Relaxed surfaces of CsSn2Al7Si9Th6 (P-6m2)

Miller indices refer to the conventional cell with roughly a = 4.2 Å, c = 37.9 Å. A slab's termination, or an adsorbate's site, needn't be the most stable one. Unless it was free, the lattice is the bulk crystal's, which may come from another functional.

A (0001) slab with AlSi7Sn2Th4 beyond the crystal's formula (Al8CsSi16Sn4Th10), relaxed in r2SCAN:
39
Lattice="4.2208 0 0 -2.1104 3.6553 0 0 0 70.7545" pbc="T T F"
Sn 2.11 1.218 7.276
Si 0 2.437 8.52
Th 0 0 10.382
Si 2.11 1.218 12.335
Si 0 2.437 12.421
Th 0 0 14.36
Al 2.11 1.218 16.556
Si 0 2.437 16.579
Th 0 0 18.756
Si 2.11 1.218 20.753
Si 0 2.437 20.75
Th 0 0 22.77
Al 2.11 1.218 24.885
Si 0 2.437 24.972
Th 0 0 27.001
Si 2.11 1.218 28.845
Al 0 2.437 29.66
Al 2.11 1.218 31.399
Sn 0 2.437 32.459
Cs 0 0 35.377
Sn 0 2.437 38.295
Al 2.11 1.218 39.355
Al 0 2.437 41.095
Si 2.11 1.218 41.909
Th 0 0 43.753
Si 0 2.437 45.782
Al 2.11 1.218 45.87
Th 0 0 47.985
Si 2.11 1.218 50.002
Si 0 2.437 50.004
Th 0 0 51.998
Al 2.11 1.218 54.198
Si 0 2.437 54.175
Th 0 0 56.394
Si 0 2.437 58.333
Si 2.11 1.218 58.42
Th 0 0 60.373
Si 0 2.437 62.235
Sn 2.11 1.218 63.479

A (0001) slab with Al4CsSn4 beyond the crystal's formula (Al11Cs2Si9Sn6Th6), relaxed in r2SCAN:
34
Lattice="4.2208 0 0 -2.1104 3.6553 0 0 0 67.0395" pbc="T T F"
Sn 2.11 1.218 7.446
Al 0 2.437 8.923
Al 2.11 1.218 10.281
Sn 0 2.437 11.69
Cs 0 0 14.686
Sn 0 2.437 17.623
Al 2.11 1.218 18.691
Al 0 2.437 20.424
Si 2.11 1.218 21.246
Th 0 0 23.09
Si 0 2.437 25.115
Al 2.11 1.218 25.21
Th 0 0 27.322
Si 2.11 1.218 29.34
Si 0 2.437 29.34
Th 0 0 31.33
Al 2.11 1.218 33.52
Si 0 2.437 33.52
Th 0 0 35.71
Si 2.11 1.218 37.7
Si 0 2.437 37.699
Th 0 0 39.717
Al 2.11 1.218 41.829
Si 0 2.437 41.925
Th 0 0 43.95
Si 2.11 1.218 45.793
Al 0 2.437 46.616
Al 2.11 1.218 48.348
Sn 0 2.437 49.416
Cs 0 0 52.354
Sn 0 2.437 55.35
Al 2.11 1.218 56.758
Al 0 2.437 58.117
Sn 2.11 1.218 59.593
